Relaxed structures from a DFT study of In on Si's site at the Si core of the basal 30° Shockley partial in SiC (P63mc)

They can include metastable forms and reference structures, such as a clean host or a free molecule. Learned potentials proposed many of the starting structures, and made any amorphous part.

The defect in the perfect supercell (C448InSi447, charge +1), relaxed in r2SCAN:
896
Lattice="18.6574 -20.1532 -1.5388 18.6574 20.1532 1.5388 0 0 12.3107" pbc="T T T"
Si 17.766 -17.617 0
C 17.767 -15.726 0
Si 15.99 -15.11 -0.001
Si 21.325 -15.107 0
C 15.99 -13.222 0
C 21.324 -13.22 0
Si 14.214 -12.594 0
Si 19.546 -12.591 0
Si 24.877 -12.594 0
C 14.215 -10.7 0
C 19.546 -10.697 0
C 24.876 -10.7 0
Si 10.662 -10.08 0.001
Si 15.992 -10.076 0.001
Si 21.323 -10.075 0
Si 26.653 -10.078 0
C 10.663 -8.191 0
C 15.992 -8.188 0
C 21.322 -8.187 0
C 26.652 -8.189 -0.001
Si 7.113 -7.565 0
Si 12.44 -7.559 0.001
Si 17.769 -7.557 0
Si 23.099 -7.557 0
Si 28.429 -7.559 -0.001
C 7.119 -5.67 -0.001
C 12.441 -5.664 0.001
C 17.769 -5.663 0
C 23.099 -5.663 -0.001
C 28.428 -5.665 -0.001
Si 5.342 -5.049 0
Si 10.665 -5.041 0
Si 15.993 -5.039 0
Si 21.322 -5.039 -0.001
Si 26.651 -5.04 -0.001
Si 31.982 -5.041 -0.003
C 5.371 -3.158 -0.011
C 10.667 -3.152 0.001
C 15.993 -3.151 0
C 21.322 -3.151 0
C 26.65 -3.152 -0.001
C 31.977 -3.152 -0.003
Si 3.591 -2.524 -0.005
Si 8.891 -2.52 0
Si 14.217 -2.52 0.001
Si 19.546 -2.52 0
Si 24.874 -2.52 -0.001
Si 30.201 -2.52 -0.002
C 3.556 -0.625 0.006
C 8.887 -0.626 0.001
C 14.216 -0.626 0.001
C 19.545 -0.626 0
C 24.875 -0.626 0
C 30.205 -0.626 -0.001
C 35.538 -0.624 -0.005
Si 5.334 0.002 0.003
Si 10.664 -0.001 0.002
Si 15.993 -0.002 0.001
Si 21.322 -0.003 0
Si 26.651 -0.002 0
C 18.543 16.916 1.347
Si 18.654 -20.102 1.547
Si 20.435 -17.617 1.542
C 15.103 -15.737 1.539
C 20.435 -15.726 1.541
Si 18.656 -15.107 1.541
C 13.326 -13.226 1.539
C 18.657 -13.22 1.54
C 23.989 -13.222 1.541
Si 16.879 -12.591 1.539
Si 22.212 -12.591 1.539
C 11.55 -10.703 1.539
C 16.88 -10.698 1.539
C 22.211 -10.698 1.539
Si 13.327 -10.078 1.539
Si 18.657 -10.075 1.539
Si 23.988 -10.076 1.539
C 7.999 -8.194 1.54
C 13.327 -8.189 1.539
C 18.657 -8.187 1.539
C 23.987 -8.188 1.539
C 29.317 -8.191 1.538
Si 9.776 -7.561 1.54
Si 15.105 -7.558 1.539
Si 20.434 -7.557 1.539
Si 25.764 -7.558 1.538
C 9.779 -5.666 1.54
C 15.105 -5.663 1.539
C 20.434 -5.663 1.538
C 25.763 -5.664 1.538
C 31.094 -5.666 1.537
Si 8.002 -5.043 1.54
Si 13.328 -5.04 1.539
Si 18.657 -5.039 1.538
Si 23.986 -5.039 1.538
Si 29.316 -5.04 1.537
C 8.009 -3.154 1.541
C 13.329 -3.152 1.54
C 18.657 -3.151 1.539
C 23.986 -3.151 1.538
C 29.314 -3.152 1.537
Si 6.233 -2.521 1.542
Si 11.553 -2.52 1.54
Si 16.881 -2.52 1.539
Si 22.21 -2.52 1.538
Si 27.538 -2.52 1.537
Si 32.869 -2.52 1.535
C 6.223 -0.626 1.541
C 11.551 -0.626 1.54
C 16.881 -0.626 1.539
C 22.21 -0.626 1.539
C 27.54 -0.626 1.538
C 32.871 -0.625 1.537
C 0.886 -0.396 1.538
Si 2.674 0.048 1.543
Si 8 0 1.541
Si 13.328 -0.002 1.54
Si 18.658 -0.003 1.539
Si 23.987 -0.003 1.539
Si 29.317 -0.001 1.538
Si 34.651 -0.001 1.537
C 2.686 1.928 1.54
C 7.998 1.888 1.54
C 13.327 1.886 1.539
C 18.657 1.885 1.539
C 23.987 1.886 1.538
C 29.318 1.887 1.538
C 34.65 1.89 1.538
Si 4.454 2.539 1.54
Si 9.775 2.519 1.54
Si 15.104 2.517 1.539
Si 20.434 2.516 1.539
Si 25.764 2.517 1.538
Si 31.095 2.519 1.538
C 4.45 4.428 1.539
C 9.774 4.413 1.539
C 15.103 4.41 1.539
C 20.434 4.41 1.539
C 25.765 4.411 1.538
C 31.095 4.413 1.538
Si 7.997 5.039 1.539
Si 13.326 5.035 1.539
Si 18.657 5.033 1.538
Si 23.988 5.033 1.538
Si 29.318 5.036 1.538
C 7.996 6.927 1.539
C 13.326 6.922 1.539
C 18.657 6.921 1.539
C 23.989 6.922 1.539
C 29.319 6.924 1.539
Si 11.549 7.555 1.539
Si 16.88 7.552 1.538
Si 22.211 7.551 1.539
Si 27.542 7.554 1.539
C 11.548 9.449 1.539
C 16.88 9.446 1.538
C 22.213 9.446 1.539
C 27.543 9.448 1.539
Si 13.325 10.072 1.538
Si 18.658 10.069 1.539
Si 23.991 10.066 1.538
C 13.325 11.961 1.538
C 18.656 11.957 1.537
C 23.995 11.951 1.535
Si 15.101 12.589 1.537
Si 20.436 12.59 1.539
C 15.102 14.486 1.536
C 20.436 14.484 1.54
Si 18.643 15.086 1.508
Si 16.853 17.628 1.502
C 18.646 -18.223 1.557
Si 17.762 -17.612 3.087
C 17.764 -15.723 3.084
Si 15.988 -15.108 3.079
Si 21.323 -15.109 3.079
C 15.99 -13.222 3.078
C 21.323 -13.222 3.079
Si 14.213 -12.594 3.077
Si 19.546 -12.591 3.078
Si 24.877 -12.594 3.079
C 14.215 -10.7 3.078
C 19.546 -10.697 3.078
C 24.876 -10.7 3.078
Si 10.662 -10.08 3.079
Si 15.992 -10.076 3.078
Si 21.323 -10.075 3.078
Si 26.653 -10.078 3.078
C 10.663 -8.191 3.079
C 15.992 -8.188 3.078
C 21.322 -8.187 3.078
C 26.652 -8.189 3.077
Si 7.114 -7.565 3.08
Si 12.44 -7.559 3.079
Si 17.769 -7.557 3.078
Si 23.099 -7.557 3.078
Si 28.428 -7.559 3.077
C 7.12 -5.671 3.082
C 12.441 -5.665 3.078
C 17.769 -5.663 3.078
C 23.098 -5.663 3.077
C 28.428 -5.665 3.076
Si 5.344 -5.048 3.08
Si 10.665 -5.041 3.079
Si 15.993 -5.039 3.078
Si 21.322 -5.039 3.077
Si 26.651 -5.04 3.076
Si 31.981 -5.041 3.075
C 5.376 -3.158 3.097
C 10.668 -3.153 3.079
C 15.993 -3.151 3.078
C 21.322 -3.151 3.077
C 26.65 -3.152 3.076
C 31.978 -3.152 3.076
Si 3.598 -2.526 3.087
Si 8.892 -2.52 3.081
Si 14.217 -2.52 3.078
Si 19.545 -2.52 3.077
Si 24.874 -2.52 3.076
Si 30.201 -2.52 3.075
C 3.557 -0.626 3.076
C 8.887 -0.626 3.08
C 14.216 -0.626 3.079
C 19.545 -0.626 3.078
C 24.875 -0.626 3.077
C 30.205 -0.626 3.076
C 35.54 -0.623 3.079
Si 5.335 0.002 3.08
Si 10.664 -0.001 3.079
Si 15.993 -0.002 3.078
Si 21.322 -0.003 3.078
Si 26.651 -0.002 3.077
Si 31.982 0 3.076
C 5.335 1.891 3.079
C 10.662 1.887 3.079
C 15.992 1.885 3.078
C 21.322 1.885 3.077
C 26.652 1.886 3.077
C 31.983 1.888 3.077
Si 7.111 2.521 3.08
Si 12.439 2.518 3.078
Si 17.769 2.516 3.078
Si 23.099 2.516 3.077
Si 28.429 2.518 3.077
Si 33.76 2.521 3.077
C 7.11 4.415 3.079
C 12.438 4.411 3.078
C 17.769 4.41 3.078
C 23.099 4.41 3.077
C 28.43 4.412 3.077
Si 5.334 5.044 3.079
Si 10.662 5.037 3.078
Si 15.992 5.034 3.077
Si 21.322 5.033 3.077
Si 26.653 5.035 3.077
Si 31.983 5.038 3.077
C 10.661 6.925 3.078
C 15.991 6.922 3.078
C 21.323 6.921 3.078
C 26.654 6.923 3.078
Si 8.884 7.557 3.078
Si 14.214 7.553 3.077
Si 19.546 7.551 3.077
Si 24.877 7.552 3.078
Si 30.207 7.556 3.078
C 14.214 9.448 3.077
C 19.547 9.445 3.078
C 24.878 9.445 3.078
C 8.884 9.451 3.078
Si 10.66 10.074 3.078
Si 15.991 10.07 3.078
Si 21.324 10.068 3.079
Si 26.655 10.07 3.079
C 15.991 11.958 3.077
C 21.327 11.957 3.078
Si 12.436 12.592 3.077
Si 17.767 12.589 3.078
Si 23.115 12.572 3.08
C 23.134 14.45 3.079
C 17.768 14.484 3.077
Si 15.994 15.112 3.075
Si 21.361 15.08 3.078
C 21.552 16.909 3.086
C 15.991 17.002 3.075
In 19.549 17.643 3.074
Si 18.656 -20.149 4.617
C 18.655 -18.26 4.618
Si 20.434 -17.631 4.617
C 15.101 -15.737 4.617
C 20.433 -15.736 4.617
Si 18.657 -15.107 4.619
C 13.326 -13.226 4.617
C 18.658 -13.22 4.618
C 23.988 -13.226 4.617
Si 16.88 -12.592 4.617
Si 22.212 -12.593 4.617
C 11.55 -10.703 4.617
C 16.88 -10.699 4.617
C 22.211 -10.699 4.617
Si 13.327 -10.078 4.617
Si 18.657 -10.075 4.617
Si 23.988 -10.076 4.617
C 8 -8.194 4.619
C 13.327 -8.189 4.617
C 18.657 -8.187 4.617
C 23.987 -8.188 4.616
C 29.317 -8.191 4.615
Si 9.777 -7.561 4.618
Si 15.105 -7.558 4.617
Si 20.434 -7.556 4.617
Si 25.763 -7.558 4.616
C 9.779 -5.666 4.619
C 15.105 -5.663 4.617
C 20.434 -5.662 4.616
C 25.763 -5.664 4.615
C 31.092 -5.666 4.614
Si 8.004 -5.042 4.62
Si 13.329 -5.04 4.617
Si 18.657 -5.039 4.616
Si 23.986 -5.039 4.615
Si 29.315 -5.041 4.614
C 8.014 -3.153 4.624
C 13.33 -3.152 4.618
C 18.657 -3.151 4.617
C 23.985 -3.151 4.615
C 29.313 -3.152 4.614
Si 6.24 -2.52 4.629
Si 11.554 -2.52 4.618
Si 16.881 -2.52 4.617
Si 22.21 -2.52 4.616
Si 27.537 -2.52 4.614
Si 32.852 -2.519 4.62
C 0.886 -0.624 4.615
C 6.224 -0.625 4.62
C 11.551 -0.626 4.618
C 16.881 -0.626 4.617
C 22.21 -0.626 4.616
C 27.54 -0.626 4.615
C 32.868 -0.625 4.616
Si 2.667 -0.001 4.616
Si 8 0 4.619
Si 13.329 -0.002 4.618
Si 18.658 -0.003 4.617
Si 23.987 -0.002 4.616
Si 29.316 -0.001 4.615
Si 34.648 0.003 4.617
C 2.665 1.889 4.616
C 7.998 1.888 4.618
C 13.327 1.886 4.617
C 18.657 1.885 4.617
C 23.987 1.886 4.616
C 29.317 1.887 4.615
C 34.647 1.892 4.618
Si 4.443 2.522 4.618
Si 9.775 2.519 4.618
Si 15.104 2.517 4.617
Si 20.434 2.516 4.617
Si 25.764 2.517 4.616
Si 31.094 2.519 4.616
C 4.443 4.416 4.617
C 9.774 4.413 4.617
C 15.103 4.41 4.617
C 20.434 4.41 4.616
C 25.765 4.411 4.616
C 31.095 4.413 4.616
Si 7.997 5.038 4.617
Si 13.326 5.035 4.616
Si 18.657 5.033 4.616
Si 23.988 5.033 4.616
Si 29.318 5.036 4.616
C 7.996 6.926 4.617
C 13.326 6.922 4.616
C 18.657 6.921 4.617
C 23.989 6.922 4.617
C 29.319 6.924 4.617
Si 11.549 7.555 4.616
Si 16.88 7.551 4.616
Si 22.211 7.551 4.617
Si 27.542 7.554 4.617
C 11.549 9.449 4.616
C 16.88 9.445 4.616
C 22.213 9.445 4.617
C 27.543 9.448 4.617
Si 13.325 10.072 4.616
Si 18.658 10.068 4.617
Si 23.991 10.065 4.62
C 13.325 11.961 4.615
C 18.657 11.956 4.618
C 23.995 11.95 4.622
Si 15.101 12.589 4.616
Si 20.437 12.587 4.62
C 15.102 14.485 4.616
C 20.438 14.482 4.619
Si 18.644 15.08 4.642
Si 16.854 17.632 4.638
C 18.546 16.91 4.82
Si 17.767 -17.629 6.156
C 17.767 -15.735 6.155
Si 15.99 -15.112 6.155
Si 21.322 -15.112 6.156
C 15.992 -13.224 6.155
C 21.323 -13.224 6.156
Si 14.214 -12.595 6.155
Si 19.547 -12.59 6.155
Si 24.876 -12.595 6.155
C 14.215 -10.701 6.156
C 19.546 -10.697 6.156
C 24.876 -10.701 6.155
Si 10.662 -10.08 6.157
Si 15.992 -10.076 6.156
Si 21.323 -10.075 6.156
Si 26.652 -10.078 6.155
C 10.664 -8.191 6.157
C 15.992 -8.188 6.156
C 21.322 -8.187 6.155
C 26.651 -8.19 6.154
Si 7.111 -7.561 6.157
Si 12.44 -7.559 6.156
Si 17.769 -7.557 6.156
Si 23.099 -7.557 6.155
Si 28.427 -7.56 6.154
C 7.112 -5.666 6.157
C 12.441 -5.664 6.156
C 17.769 -5.663 6.155
C 23.098 -5.663 6.154
C 28.426 -5.665 6.153
Si 5.335 -5.042 6.157
Si 10.666 -5.041 6.157
Si 15.993 -5.039 6.155
Si 21.322 -5.039 6.155
Si 26.65 -5.04 6.153
Si 31.976 -5.042 6.154
C 5.338 -3.152 6.159
C 10.669 -3.152 6.158
C 15.993 -3.151 6.156
C 21.322 -3.151 6.155
C 26.648 -3.152 6.153
C 31.968 -3.154 6.158
Si 3.56 -2.519 6.158
Si 8.894 -2.519 6.16
Si 14.217 -2.52 6.156
Si 19.545 -2.52 6.155
Si 24.873 -2.52 6.154
Si 30.195 -2.52 6.154
C 3.556 -0.625 6.157
C 8.888 -0.626 6.158
C 14.216 -0.626 6.156
C 19.545 -0.626 6.155
C 24.875 -0.626 6.154
C 30.203 -0.626 6.154
C 35.536 -0.625 6.155
Si 5.334 0.001 6.158
Si 10.665 -0.001 6.157
Si 15.993 -0.002 6.156
Si 21.322 -0.003 6.155
Si 26.651 -0.002 6.154
Si 31.98 0 6.156
C 5.331 1.889 6.157
C 10.663 1.887 6.156
C 15.992 1.885 6.155
C 21.322 1.885 6.155
C 26.652 1.886 6.154
C 31.981 1.888 6.155
Si 7.109 2.52 6.157
Si 12.44 2.518 6.156
Si 17.769 2.516 6.156
Si 23.099 2.516 6.155
Si 28.428 2.518 6.155
Si 33.757 2.522 6.156
C 7.108 4.414 6.156
C 12.438 4.411 6.155
C 17.769 4.41 6.155
C 23.1 4.41 6.155
C 28.43 4.412 6.155
Si 5.331 5.039 6.156
Si 10.662 5.036 6.155
Si 15.992 5.033 6.155
Si 21.323 5.033 6.155
Si 26.653 5.034 6.155
Si 31.982 5.039 6.155
C 10.661 6.924 6.155
C 15.991 6.921 6.155
C 21.323 6.921 6.156
C 26.654 6.922 6.156
Si 8.884 7.557 6.155
Si 14.214 7.552 6.155
Si 19.546 7.551 6.155
Si 24.877 7.551 6.156
Si 30.207 7.556 6.155
C 14.212 9.445 6.155
C 19.547 9.444 6.155
C 24.879 9.445 6.158
C 8.884 9.451 6.155
Si 10.66 10.073 6.155
Si 15.989 10.065 6.155
Si 21.325 10.069 6.157
Si 26.655 10.071 6.157
C 15.985 11.951 6.156
C 21.325 11.957 6.157
Si 12.435 12.592 6.154
Si 17.762 12.572 6.166
Si 23.103 12.589 6.157
C 17.753 14.451 6.18
C 23.105 14.485 6.156
Si 15.985 15.105 6.159
Si 21.325 15.111 6.155
C 15.959 16.995 6.177
C 21.327 17.001 6.159
Si 19.538 17.631 6.188
Si 18.655 -20.149 7.696
C 18.655 -18.26 7.693
Si 20.433 -17.63 7.696
C 15.101 -15.737 7.693
C 20.433 -15.735 7.695
Si 18.657 -15.107 7.692
C 13.326 -13.226 7.694
C 18.658 -13.22 7.693
C 23.988 -13.226 7.694
Si 16.88 -12.592 7.694
Si 22.212 -12.593 7.694
C 11.55 -10.703 7.695
C 16.88 -10.698 7.694
C 22.211 -10.699 7.694
Si 13.327 -10.078 7.695
Si 18.657 -10.075 7.695
Si 23.988 -10.076 7.694
C 7.998 -8.192 7.695
C 13.328 -8.189 7.695
C 18.657 -8.187 7.694
C 23.987 -8.188 7.694
C 29.315 -8.192 7.693
Si 9.775 -7.56 7.695
Si 15.105 -7.558 7.695
Si 20.434 -7.556 7.694
Si 25.763 -7.558 7.694
C 9.776 -5.665 7.695
C 15.105 -5.663 7.695
C 20.434 -5.662 7.694
C 25.763 -5.664 7.693
C 31.087 -5.668 7.692
Si 8 -5.041 7.695
Si 13.329 -5.04 7.695
Si 18.657 -5.039 7.694
Si 23.986 -5.039 7.693
Si 29.311 -5.041 7.691
C 8.002 -3.152 7.696
C 13.331 -3.152 7.695
C 18.657 -3.151 7.694
C 23.986 -3.151 7.693
C 29.307 -3.153 7.692
Si 6.224 -2.52 7.696
Si 11.556 -2.519 7.695
Si 16.881 -2.52 7.694
Si 22.21 -2.52 7.694
Si 27.534 -2.52 7.692
Si 32.861 -2.52 7.691
C 0.889 -0.623 7.695
C 6.221 -0.625 7.697
C 11.552 -0.626 7.696
C 16.881 -0.626 7.695
C 22.21 -0.626 7.694
C 27.538 -0.626 7.693
C 32.869 -0.626 7.693
Si 2.667 0.002 7.697
Si 7.999 0 7.696
Si 13.329 -0.002 7.695
Si 18.658 -0.003 7.695
Si 23.987 -0.003 7.694
Si 29.314 -0.001 7.694
Si 34.646 0.001 7.694
C 2.665 1.89 7.695
C 7.997 1.888 7.695
C 13.327 1.886 7.695
C 18.657 1.885 7.694
C 23.987 1.885 7.694
C 29.316 1.887 7.693
C 34.647 1.89 7.693
Si 4.443 2.521 7.696
Si 9.774 2.519 7.695
Si 15.104 2.517 7.695
Si 20.434 2.516 7.694
Si 25.764 2.517 7.694
Si 31.092 2.519 7.694
C 4.442 4.415 7.695
C 9.773 4.413 7.694
C 15.103 4.41 7.694
C 20.434 4.41 7.694
C 25.765 4.411 7.694
C 31.093 4.414 7.694
Si 7.996 5.038 7.694
Si 13.326 5.035 7.694
Si 18.657 5.033 7.694
Si 23.988 5.033 7.694
Si 29.317 5.036 7.693
C 7.996 6.926 7.694
C 13.326 6.922 7.694
C 18.657 6.92 7.694
C 23.988 6.921 7.695
C 29.318 6.925 7.694
Si 11.549 7.555 7.694
Si 16.88 7.55 7.694
Si 22.212 7.552 7.694
Si 27.542 7.554 7.694
C 11.548 9.449 7.694
C 16.88 9.444 7.694
C 22.213 9.446 7.695
C 27.543 9.449 7.695
Si 13.325 10.07 7.694
Si 18.66 10.063 7.696
Si 23.99 10.071 7.696
C 18.66 11.949 7.699
C 13.323 11.959 7.693
C 23.991 11.96 7.696
Si 15.098 12.586 7.695
Si 20.435 12.588 7.696
C 15.094 14.481 7.696
C 20.435 14.485 7.696
Si 18.656 15.105 7.698
C 18.651 16.995 7.726
Si 16.874 17.634 7.697
Si 17.762 -17.612 9.224
C 17.764 -15.723 9.227
Si 15.989 -15.108 9.23
Si 21.323 -15.109 9.232
C 15.99 -13.221 9.233
C 21.323 -13.222 9.232
Si 14.214 -12.594 9.233
Si 19.546 -12.591 9.232
Si 24.877 -12.594 9.232
C 14.215 -10.7 9.233
C 19.546 -10.697 9.233
C 24.876 -10.7 9.232
Si 10.663 -10.08 9.234
Si 15.992 -10.076 9.233
Si 21.323 -10.075 9.233
Si 26.653 -10.078 9.233
C 10.663 -8.191 9.233
C 15.992 -8.188 9.233
C 21.322 -8.187 9.233
C 26.652 -8.19 9.232
Si 7.11 -7.561 9.234
Si 12.44 -7.559 9.234
Si 17.769 -7.557 9.233
Si 23.099 -7.557 9.233
Si 28.428 -7.56 9.233
C 7.111 -5.666 9.234
C 12.441 -5.664 9.233
C 17.769 -5.663 9.233
C 23.099 -5.663 9.232
C 28.427 -5.665 9.232
Si 5.334 -5.042 9.235
Si 10.665 -5.041 9.233
Si 15.993 -5.039 9.233
Si 21.322 -5.039 9.232
Si 26.65 -5.04 9.232
Si 31.975 -5.042 9.228
C 5.337 -3.152 9.234
C 10.668 -3.152 9.233
C 15.994 -3.151 9.234
C 21.322 -3.151 9.233
C 26.649 -3.152 9.232
C 31.965 -3.154 9.224
Si 3.558 -2.519 9.236
Si 8.892 -2.519 9.231
Si 14.218 -2.52 9.234
Si 19.546 -2.52 9.233
Si 24.873 -2.52 9.232
Si 30.195 -2.52 9.228
C 3.555 -0.624 9.236
C 8.887 -0.626 9.234
C 14.216 -0.626 9.234
C 19.545 -0.626 9.233
C 24.875 -0.626 9.232
C 30.203 -0.626 9.231
C 35.536 -0.625 9.231
Si 5.333 0.001 9.236
Si 10.664 -0.001 9.235
Si 15.993 -0.002 9.234
Si 21.322 -0.003 9.233
Si 26.651 -0.002 9.233
Si 31.979 0 9.231
C 5.331 1.889 9.235
C 10.662 1.887 9.234
C 15.992 1.885 9.233
C 21.322 1.885 9.233
C 26.652 1.886 9.232
C 31.981 1.888 9.231
Si 7.109 2.52 9.234
Si 12.44 2.518 9.234
Si 17.769 2.516 9.233
Si 23.099 2.516 9.233
Si 28.428 2.518 9.233
Si 33.757 2.522 9.232
C 7.108 4.414 9.233
C 12.438 4.411 9.233
C 17.769 4.41 9.233
C 23.1 4.41 9.233
C 28.429 4.412 9.233
Si 5.331 5.039 9.233
Si 10.662 5.036 9.233
Si 15.992 5.033 9.233
Si 21.323 5.033 9.233
Si 26.653 5.035 9.232
Si 31.982 5.038 9.232
C 10.661 6.924 9.233
C 15.991 6.921 9.233
C 21.324 6.92 9.233
C 26.654 6.923 9.233
Si 19.547 7.549 9.233
Si 8.884 7.556 9.233
Si 14.214 7.552 9.233
Si 24.877 7.553 9.233
Si 30.207 7.556 9.233
C 14.214 9.447 9.233
C 19.549 9.441 9.233
C 24.878 9.448 9.234
C 8.883 9.451 9.233
Si 10.659 10.073 9.233
Si 15.991 10.067 9.233
Si 21.324 10.069 9.234
Si 26.655 10.072 9.234
C 15.99 11.955 9.232
C 21.325 11.959 9.234
Si 12.433 12.591 9.232
Si 17.767 12.583 9.234
Si 23.102 12.591 9.235
C 17.763 14.478 9.233
C 23.102 14.487 9.234
Si 15.987 15.108 9.23
Si 21.325 15.111 9.235
C 15.979 16.997 9.231
C 21.326 17.001 9.236
Si 19.55 17.637 9.234
C 18.65 16.996 10.744
Si 18.652 -20.102 10.767
C 18.646 -18.222 10.753
Si 20.434 -17.618 10.772
C 15.103 -15.737 10.771
C 20.435 -15.726 10.771
Si 18.656 -15.107 10.769
C 13.326 -13.226 10.772
C 18.657 -13.22 10.771
C 23.989 -13.222 10.771
Si 16.879 -12.592 10.771
Si 22.212 -12.591 10.771
C 11.55 -10.703 10.772
C 16.88 -10.698 10.772
C 22.211 -10.698 10.772
Si 13.327 -10.077 10.773
Si 18.657 -10.075 10.772
Si 23.988 -10.076 10.772
C 8 -8.193 10.771
C 13.328 -8.189 10.772
C 18.657 -8.187 10.772
C 23.987 -8.188 10.771
C 29.317 -8.191 10.771
Si 9.776 -7.561 10.772
Si 15.105 -7.558 10.772
Si 20.434 -7.557 10.772
Si 25.764 -7.558 10.772
C 9.779 -5.666 10.772
C 15.105 -5.663 10.772
C 20.434 -5.663 10.771
C 25.763 -5.664 10.771
C 31.092 -5.666 10.77
Si 8.003 -5.042 10.77
Si 13.328 -5.04 10.772
Si 18.657 -5.039 10.772
Si 23.986 -5.039 10.771
Si 29.315 -5.04 10.77
C 8.011 -3.153 10.769
C 13.329 -3.152 10.773
C 18.657 -3.151 10.772
C 23.986 -3.151 10.771
C 29.313 -3.152 10.77
Si 6.236 -2.519 10.764
Si 11.554 -2.52 10.772
Si 16.881 -2.52 10.772
Si 22.21 -2.52 10.771
Si 27.537 -2.52 10.771
Si 32.851 -2.52 10.759
C 0.885 -0.624 10.774
C 6.223 -0.625 10.773
C 11.552 -0.626 10.773
C 16.881 -0.626 10.772
C 22.21 -0.626 10.772
C 27.539 -0.626 10.771
C 32.867 -0.625 10.768
Si 2.664 -0.001 10.777
Si 8 0.001 10.774
Si 13.329 -0.002 10.773
Si 18.658 -0.003 10.772
Si 23.987 -0.003 10.772
Si 29.316 -0.001 10.771
Si 34.647 0.002 10.77
C 2.665 1.89 10.774
C 7.998 1.888 10.772
C 13.327 1.886 10.772
C 18.657 1.885 10.772
C 23.987 1.885 10.771
C 29.317 1.887 10.771
C 34.646 1.892 10.768
Si 4.442 2.522 10.774
Si 9.775 2.519 10.773
Si 15.104 2.517 10.772
Si 20.434 2.516 10.772
Si 25.764 2.517 10.772
Si 31.094 2.519 10.771
C 4.443 4.417 10.773
C 9.774 4.413 10.772
C 15.103 4.41 10.772
C 20.434 4.41 10.772
C 25.765 4.411 10.771
C 31.095 4.413 10.771
Si 7.997 5.038 10.771
Si 13.326 5.035 10.771
Si 18.657 5.033 10.772
Si 23.988 5.033 10.771
Si 29.318 5.036 10.771
C 7.996 6.926 10.772
C 13.326 6.922 10.772
C 18.657 6.92 10.772
C 23.988 6.922 10.772
C 29.319 6.924 10.772
Si 11.549 7.554 10.771
Si 16.88 7.551 10.771
Si 22.212 7.552 10.772
Si 27.542 7.554 10.771
C 11.548 9.449 10.771
C 16.88 9.444 10.771
C 22.213 9.447 10.772
C 27.543 9.449 10.772
Si 13.324 10.07 10.771
Si 18.659 10.064 10.771
Si 23.99 10.071 10.773
C 18.66 11.949 10.768
C 13.322 11.959 10.77
C 23.99 11.96 10.773
Si 15.098 12.586 10.77
Si 20.434 12.589 10.773
C 15.093 14.481 10.765
C 20.434 14.486 10.773
Si 18.655 15.105 10.767
Si 16.872 17.633 10.764
Si 31.982 -0.001 12.309
C 5.334 1.891 12.312
C 10.662 1.887 12.311
C 15.992 1.885 12.311
C 21.322 1.885 12.311
C 26.652 1.886 12.31
C 31.983 1.888 12.31
Si 7.111 2.521 12.311
Si 12.439 2.518 12.311
Si 17.769 2.516 12.311
Si 23.099 2.516 12.311
Si 28.429 2.518 12.31
Si 33.76 2.521 12.31
C 7.11 4.415 12.311
C 12.438 4.411 12.311
C 17.768 4.41 12.311
C 23.099 4.41 12.31
C 28.43 4.412 12.31
Si 5.334 5.044 12.309
Si 10.662 5.036 12.311
Si 15.992 5.034 12.31
Si 21.323 5.033 12.31
Si 26.653 5.034 12.31
Si 31.983 5.038 12.31
C 10.661 6.924 12.311
C 15.991 6.921 12.311
C 21.323 6.921 12.311
C 26.654 6.923 12.311
Si 8.884 7.557 12.31
Si 14.213 7.552 12.31
Si 19.546 7.551 12.311
Si 24.877 7.552 12.31
Si 30.207 7.556 12.31
C 14.212 9.445 12.31
C 19.547 9.445 12.311
C 24.879 9.445 12.309
C 8.883 9.451 12.31
Si 10.66 10.073 12.31
Si 15.988 10.065 12.31
Si 21.324 10.07 12.311
Si 26.655 10.071 12.311
C 15.985 11.95 12.308
C 21.324 11.958 12.311
Si 12.435 12.592 12.31
Si 17.761 12.573 12.301
Si 23.102 12.59 12.312
C 17.753 14.451 12.286
C 23.103 14.486 12.312
Si 15.985 15.107 12.3
Si 21.324 15.111 12.314
C 15.952 16.997 12.284
C 21.323 17.002 12.314
Si 19.532 17.63 12.28
